Relaxed crystal structures

Sc4SbTe3 (P-3m1), relaxed in r2SCAN+rVV10:
{"group": "P-3m1", "cell": {"a": 4.12, "c": 13.685}, "sites": [["Sb", "1a", 0, 0, 0], ["Sc", "2d", "1/3", "2/3", 0.1169], ["Sc", "2d", "1/3", "2/3", 0.3798], ["Te", "2d", "1/3", "2/3", 0.7498], ["Te", "1b", 0, 0, 0.5]]}
